Relaxed structures from a DFT study of Mo(C6H6)2 adsorbed on Si-terminated hexagonal MoSi2(10-11)

They can include metastable forms and reference structures, such as a clean host or a free molecule. Learned potentials proposed many of the starting structures, and made any amorphous part.

A slab (C12H12Mo31Si70, net moment 0.5 μB), relaxed in rev-vdW-DF2 with the first 45 atoms held:
125
Lattice="13.8718 0 0 -5.2924 12.8226 0 0 0 27.5" pbc="T T F"
Si 7.802 1.327 6.018
Si 2.546 1.763 6
Si 3.97 3.891 6.018
Si -1.287 4.328 6
Si 0.137 6.456 6.018
Si 8.752 6.892 6
Si -3.696 9.02 6.018
Si 4.919 9.457 6
Si 6.343 11.585 6.018
Si 1.086 12.021 6
Si 11.927 1.24 6.596
Si 8.094 3.804 6.596
Si 4.261 6.369 6.596
Si 0.429 8.933 6.596
Si -3.404 11.498 6.596
Si 5.538 2.025 7.139
Mo 0.258 2.458 7.148
Si 1.705 4.59 7.139
Mo 10.297 5.023 7.148
Si -2.128 7.154 7.139
Mo 6.464 7.587 7.148
Si 7.911 9.719 7.139
Mo 2.631 10.152 7.148
Si 4.079 12.283 7.139
Mo -1.202 12.716 7.148
Mo 9.633 1.958 7.717
Mo 5.8 4.523 7.717
Mo 1.968 7.087 7.717
Mo -1.865 9.652 7.717
Mo 8.174 12.216 7.717
Mo 7.054 0.176 8.287
Si 1.803 0.589 8.296
Mo 3.221 2.74 8.287
Si 11.842 3.153 8.296
Mo -0.612 5.305 8.287
Si 8.009 5.718 8.296
Mo 9.427 7.869 8.287
Si 4.176 8.282 8.296
Mo 5.594 10.434 8.287
Si 0.343 10.847 8.296
Si 11.172 0.112 8.839
Si 7.34 2.676 8.839
Si 3.507 5.241 8.839
Si -0.326 7.805 8.839
Si -4.159 10.37 8.839
Si 4.682 0.875 9.428
Si 13.306 1.325 9.377
Si 0.851 3.439 9.429
Si 9.473 3.891 9.376
Si 10.89 6.005 9.429
Si 5.639 6.455 9.375
Si 7.057 8.569 9.429
Si 1.806 9.018 9.374
Si 3.224 11.133 9.426
Si -2.026 11.583 9.377
Si 8.798 0.781 10.08
Si 4.962 3.343 10.088
Si 1.128 5.906 10.088
Si -2.704 8.472 10.089
Si 7.336 11.036 10.089
Mo 11.009 1.958 10.482
Mo 7.175 4.523 10.481
Mo 3.341 7.086 10.48
Mo -0.491 9.652 10.483
Mo -4.323 12.215 10.482
Si 2.404 1.547 10.595
Si -1.429 4.113 10.593
Si 8.609 6.677 10.593
Si 4.777 9.242 10.592
Si 0.941 11.805 10.59
Mo 6.532 1.48 11.165
Mo 2.697 4.045 11.175
Mo -1.136 6.609 11.175
Mo 8.903 9.174 11.177
Mo 5.073 11.739 11.171
Mo 0.072 2.212 11.613
Mo 10.11 4.776 11.613
Mo 6.277 7.342 11.613
Mo 2.445 9.903 11.606
Mo -1.386 12.47 11.616
Si 12.562 0.133 11.844
Si 8.726 2.699 11.84
Si 4.892 5.264 11.839
Si 1.062 7.825 11.84
Si -2.772 10.392 11.843
Si 4.208 2.115 12.237
Si 0.371 4.679 12.236
Si 10.409 7.244 12.237
Si 6.574 9.811 12.239
Si 2.75 12.375 12.211
Si 1.665 0.38 12.83
Si 10.242 0.99 12.826
Si 11.705 2.946 12.829
Si 6.407 3.555 12.829
Si 7.869 5.51 12.829
Si 2.575 6.115 12.835
Si 4.036 8.065 12.822
Si -1.256 8.679 12.836
Si 0.211 10.626 12.828
Si 8.784 11.248 12.837
H 6.374 0.448 14.334
H 4.041 10.83 14.309
H 8.127 2.061 15.124
C 6.559 0.57 15.404
C 4.035 10.888 15.399
H 5.577 12.425 15.484
H 2.446 9.415 15.607
C 7.545 1.49 15.852
H -0.196 11.887 15.976
C 3.13 10.08 16.138
C 4.909 11.786 16.067
C 0.535 12.612 16.337
Mo 2.765 12.26 16.749
C 7.789 1.645 17.244
C 4.887 11.873 17.485
H 8.556 2.339 17.59
C 3.108 10.163 17.558
C 0.778 12.764 17.73
H 5.542 12.577 18
H 2.403 9.559 18.131
C 7.048 0.873 18.184
C 3.989 11.058 18.231
H 0.232 12.154 18.45
H 7.248 0.975 19.251
H 3.957 11.139 19.318

A slab (C12H12Mo31Si70, net moment 0.5 μB), relaxed in rev-vdW-DF2 with the first 45 atoms held:
125
Lattice="13.8718 0 0 -5.2924 12.8226 0 0 0 27.5" pbc="T T F"
Si 7.802 1.327 6.018
Si 2.546 1.763 6
Si 3.97 3.891 6.018
Si -1.287 4.328 6
Si 0.137 6.456 6.018
Si 8.752 6.892 6
Si -3.696 9.02 6.018
Si 4.919 9.457 6
Si 6.343 11.585 6.018
Si 1.086 12.021 6
Si 11.927 1.24 6.596
Si 8.094 3.804 6.596
Si 4.261 6.369 6.596
Si 0.429 8.933 6.596
Si -3.404 11.498 6.596
Si 5.538 2.025 7.139
Mo 0.258 2.458 7.148
Si 1.705 4.59 7.139
Mo 10.297 5.023 7.148
Si -2.128 7.154 7.139
Mo 6.464 7.587 7.148
Si 7.911 9.719 7.139
Mo 2.631 10.152 7.148
Si 4.079 12.283 7.139
Mo -1.202 12.716 7.148
Mo 9.633 1.958 7.717
Mo 5.8 4.523 7.717
Mo 1.968 7.087 7.717
Mo -1.865 9.652 7.717
Mo 8.174 12.216 7.717
Mo 7.054 0.176 8.287
Si 1.803 0.589 8.296
Mo 3.221 2.74 8.287
Si 11.842 3.153 8.296
Mo -0.612 5.305 8.287
Si 8.009 5.718 8.296
Mo 9.427 7.869 8.287
Si 4.176 8.282 8.296
Mo 5.594 10.434 8.287
Si 0.343 10.847 8.296
Si 11.172 0.112 8.839
Si 7.34 2.676 8.839
Si 3.507 5.241 8.839
Si -0.326 7.805 8.839
Si -4.159 10.37 8.839
Si 4.684 0.875 9.429
Si 13.305 1.326 9.375
Si 0.851 3.44 9.429
Si 9.472 3.889 9.374
Si 10.89 6.004 9.426
Si 5.639 6.454 9.377
Si 7.056 8.568 9.428
Si 1.807 9.018 9.377
Si 3.224 11.133 9.429
Si -2.026 11.584 9.376
Si 8.794 0.777 10.088
Si 4.961 3.343 10.089
Si 1.13 5.907 10.089
Si -2.701 8.474 10.081
Si 7.335 11.036 10.088
Mo 11.007 1.957 10.48
Mo 7.175 4.522 10.483
Mo 3.343 7.086 10.482
Mo -0.49 9.651 10.483
Mo -4.324 12.216 10.48
Si 2.403 1.548 10.593
Si -1.429 4.113 10.591
Si 8.607 6.676 10.59
Si 4.777 9.241 10.595
Si 0.944 11.806 10.593
Mo 6.53 1.48 11.175
Mo 2.696 4.045 11.177
Mo -1.134 6.61 11.171
Mo 8.905 9.174 11.166
Mo 5.07 11.739 11.175
Mo 0.07 2.212 11.613
Mo 10.111 4.774 11.606
Mo 6.28 7.341 11.615
Mo 2.446 9.905 11.613
Mo -1.389 12.47 11.613
Si 12.558 0.135 11.839
Si 8.727 2.696 11.84
Si 4.894 5.263 11.843
Si 1.064 7.826 11.843
Si -2.771 10.391 11.84
Si 4.203 2.115 12.237
Si 0.367 4.681 12.239
Si 10.414 7.247 12.213
Si 6.58 9.809 12.237
Si 2.744 12.373 12.236
Si 1.662 0.381 12.829
Si 10.241 0.987 12.835
Si 11.702 2.937 12.822
Si 6.409 3.549 12.836
Si 7.875 5.495 12.827
Si 2.578 6.119 12.837
Si 4.038 8.073 12.83
Si -1.254 8.681 12.829
Si 0.206 10.64 12.829
Si 8.78 11.249 12.828
H -2.172 5.731 14.319
H 8.639 8.072 14.336
H -3.423 9.667 15.026
C -2.224 5.753 15.409
C 8.851 8.23 15.396
H 10.02 4.312 15.496
H -0.658 7.253 15.613
C 9.869 9.141 15.787
C 10.693 4.942 16.08
C -1.363 6.61 16.143
H 7.364 6.785 16.056
C 8.121 7.505 16.373
Mo 10.35 7.11 16.747
C -3.724 9.341 17.166
C 10.61 4.978 17.499
H -2.932 10.028 17.469
C -1.445 6.648 17.562
C 8.399 7.703 17.754
H 9.868 4.372 18.019
H -0.8 7.32 18.13
C -2.391 5.828 18.24
C 9.41 8.624 18.151
H 7.855 7.133 18.508
H 9.637 8.76 19.209
H 11.402 5.875 19.326

A slab (C12H12Mo31Si70, net moment 0.5 μB), relaxed in rev-vdW-DF2 with the first 45 atoms held:
125
Lattice="13.8718 0 0 -5.2924 12.8226 0 0 0 27.5" pbc="T T F"
Si 7.802 1.327 6.018
Si 2.546 1.763 6
Si 3.97 3.891 6.018
Si -1.287 4.328 6
Si 0.137 6.456 6.018
Si 8.752 6.892 6
Si -3.696 9.02 6.018
Si 4.919 9.457 6
Si 6.343 11.585 6.018
Si 1.086 12.021 6
Si 11.927 1.24 6.596
Si 8.094 3.804 6.596
Si 4.261 6.369 6.596
Si 0.429 8.933 6.596
Si -3.404 11.498 6.596
Si 5.538 2.025 7.139
Mo 0.258 2.458 7.148
Si 1.705 4.59 7.139
Mo 10.297 5.023 7.148
Si -2.128 7.154 7.139
Mo 6.464 7.587 7.148
Si 7.911 9.719 7.139
Mo 2.631 10.152 7.148
Si 4.079 12.283 7.139
Mo -1.202 12.716 7.148
Mo 9.633 1.958 7.717
Mo 5.8 4.523 7.717
Mo 1.968 7.087 7.717
Mo -1.865 9.652 7.717
Mo 8.174 12.216 7.717
Mo 7.054 0.176 8.287
Si 1.803 0.589 8.296
Mo 3.221 2.74 8.287
Si 11.842 3.153 8.296
Mo -0.612 5.305 8.287
Si 8.009 5.718 8.296
Mo 9.427 7.869 8.287
Si 4.176 8.282 8.296
Mo 5.594 10.434 8.287
Si 0.343 10.847 8.296
Si 11.172 0.112 8.839
Si 7.34 2.676 8.839
Si 3.507 5.241 8.839
Si -0.326 7.805 8.839
Si -4.159 10.37 8.839
Si 4.684 0.875 9.429
Si 13.305 1.325 9.373
Si 0.851 3.44 9.427
Si 9.472 3.889 9.377
Si 10.889 6.004 9.428
Si 5.64 6.454 9.376
Si 7.057 8.568 9.429
Si 1.807 9.019 9.376
Si 3.224 11.134 9.429
Si -2.026 11.584 9.375
Si 8.794 0.778 10.089
Si 4.963 3.343 10.09
Si 1.131 5.908 10.084
Si -2.704 8.472 10.089
Si 7.335 11.035 10.088
Mo 11.008 1.958 10.483
Mo 7.176 4.522 10.482
Mo 3.343 7.087 10.482
Mo -0.49 9.652 10.48
Mo -4.325 12.216 10.48
Si 2.404 1.55 10.591
Si -1.431 4.112 10.591
Si 8.611 6.677 10.595
Si 4.777 9.242 10.592
Si 0.944 11.806 10.594
Mo 6.53 1.48 11.177
Mo 2.699 4.046 11.171
Mo -1.134 6.609 11.17
Mo 8.904 9.175 11.176
Mo 5.071 11.739 11.175
Mo 0.072 2.211 11.607
Mo 10.112 4.777 11.615
Mo 6.279 7.341 11.612
Mo 2.445 9.906 11.613
Mo -1.389 12.471 11.612
Si 12.561 0.132 11.839
Si 8.727 2.698 11.842
Si 4.898 5.261 11.842
Si 1.063 7.827 11.837
Si -2.774 10.394 11.84
Si 4.201 2.117 12.238
Si 0.368 4.683 12.225
Si 10.412 7.244 12.237
Si 6.577 9.808 12.237
Si 2.744 12.373 12.237
Si 1.665 0.374 12.821
Si 10.242 0.983 12.835
Si 11.704 2.933 12.826
Si 6.412 3.555 12.837
Si 7.871 5.511 12.83
Si 2.581 6.117 12.828
Si 4.04 8.075 12.828
Si -1.259 8.686 12.827
Si 0.203 10.64 12.829
Si 8.782 11.247 12.836
H 1.906 3.366 14.353
H -1.633 5.378 14.503
H 0.345 6.909 14.717
H 0.003 1.968 15.159
C 1.718 3.28 15.425
C -1.258 5.652 15.493
C -0.144 6.524 15.614
C 0.639 2.479 15.885
H 3.336 4.63 15.981
C 2.532 3.989 16.348
H 11.166 4.419 16.555
Mo 0.355 4.586 16.749
C -1.869 5.112 16.655
C 0.359 6.868 16.896
H 1.23 7.52 16.981
C 0.381 2.37 17.278
H -0.459 1.772 17.633
C 2.276 3.88 17.744
C -1.37 5.457 17.943
C -0.257 6.337 18.063
C 1.204 3.067 18.208
H 2.885 4.437 18.456
H -1.823 5.027 18.837
H 0.141 6.58 19.049
H 0.992 3.005 19.276

A slab (C12H12Mo31Si70, net moment 0.5 μB), relaxed in rev-vdW-DF2 with the first 45 atoms held:
125
Lattice="13.8718 0 0 -5.2924 12.8226 0 0 0 27.5" pbc="T T F"
Si 7.802 1.327 6.018
Si 2.546 1.763 6
Si 3.97 3.891 6.018
Si -1.287 4.328 6
Si 0.137 6.456 6.018
Si 8.752 6.892 6
Si -3.696 9.02 6.018
Si 4.919 9.457 6
Si 6.343 11.585 6.018
Si 1.086 12.021 6
Si 11.927 1.24 6.596
Si 8.094 3.804 6.596
Si 4.261 6.369 6.596
Si 0.429 8.933 6.596
Si -3.404 11.498 6.596
Si 5.538 2.025 7.139
Mo 0.258 2.458 7.148
Si 1.705 4.59 7.139
Mo 10.297 5.023 7.148
Si -2.128 7.154 7.139
Mo 6.464 7.587 7.148
Si 7.911 9.719 7.139
Mo 2.631 10.152 7.148
Si 4.079 12.283 7.139
Mo -1.202 12.716 7.148
Mo 9.633 1.958 7.717
Mo 5.8 4.523 7.717
Mo 1.968 7.087 7.717
Mo -1.865 9.652 7.717
Mo 8.174 12.216 7.717
Mo 7.054 0.176 8.287
Si 1.803 0.589 8.296
Mo 3.221 2.74 8.287
Si 11.842 3.153 8.296
Mo -0.612 5.305 8.287
Si 8.009 5.718 8.296
Mo 9.427 7.869 8.287
Si 4.176 8.282 8.296
Mo 5.594 10.434 8.287
Si 0.343 10.847 8.296
Si 11.172 0.112 8.839
Si 7.34 2.676 8.839
Si 3.507 5.241 8.839
Si -0.326 7.805 8.839
Si -4.159 10.37 8.839
Si 4.684 0.875 9.428
Si 13.305 1.325 9.376
Si 0.85 3.44 9.428
Si 9.473 3.89 9.376
Si 10.89 6.004 9.429
Si 5.639 6.454 9.376
Si 7.057 8.568 9.429
Si 1.806 9.019 9.376
Si 3.224 11.133 9.429
Si -2.026 11.583 9.374
Si 8.794 0.778 10.089
Si 4.963 3.343 10.088
Si 1.129 5.907 10.088
Si -2.704 8.471 10.088
Si 7.334 11.036 10.088
Mo 11.008 1.957 10.482
Mo 7.177 4.524 10.479
Mo 3.342 7.087 10.481
Mo -0.491 9.652 10.482
Mo -4.325 12.214 10.477
Si 2.404 1.548 10.587
Si -1.429 4.113 10.595
Si 8.61 6.678 10.593
Si 4.776 9.242 10.592
Si 0.943 11.806 10.593
Mo 6.53 1.481 11.178
Mo 2.698 4.044 11.17
Mo -1.136 6.609 11.175
Mo 8.903 9.174 11.175
Mo 5.07 11.738 11.175
Mo 0.073 2.211 11.613
Mo 10.111 4.777 11.613
Mo 6.277 7.34 11.613
Mo 2.445 9.906 11.613
Mo -1.39 12.47 11.61
Si 12.56 0.133 11.842
Si 8.732 2.696 11.839
Si 4.894 5.26 11.846
Si 1.057 7.832 11.839
Si -2.771 10.39 11.839
Si 4.198 2.116 12.235
Si 0.373 4.679 12.237
Si 10.411 7.245 12.236
Si 6.577 9.807 12.235
Si 2.743 12.374 12.238
Si 1.663 0.376 12.806
Si 10.246 0.986 12.836
Si 11.703 2.943 12.83
Si 6.418 3.554 12.817
Si 7.871 5.51 12.828
Si 2.575 6.123 12.82
Si 4.04 8.079 12.827
Si -1.255 8.682 12.836
Si 0.203 10.641 12.831
Si 8.784 11.246 12.834
H 1.94 4.667 15.438
H 0.948 2.361 15.567
C 2.027 2.497 15.647
C 2.59 3.799 15.568
H 4.425 4.98 15.605
C 3.996 3.978 15.671
C 2.875 1.369 15.829
C 4.843 2.849 15.849
H 2.445 0.368 15.895
C 4.283 1.544 15.925
H 5.922 2.988 15.934
H 4.932 0.678 16.059
Mo 3.285 2.847 17.524
H 1.639 5.025 18.895
H 0.638 2.724 19.046
C 2.281 4.162 19.078
H 4.126 5.329 19.098
C 1.714 2.859 19.163
C 3.69 4.334 19.193
H 2.124 0.728 19.399
C 2.555 1.728 19.363
C 4.532 3.204 19.39
H 5.613 3.333 19.449
C 3.964 1.9 19.475
H 4.611 1.031 19.599
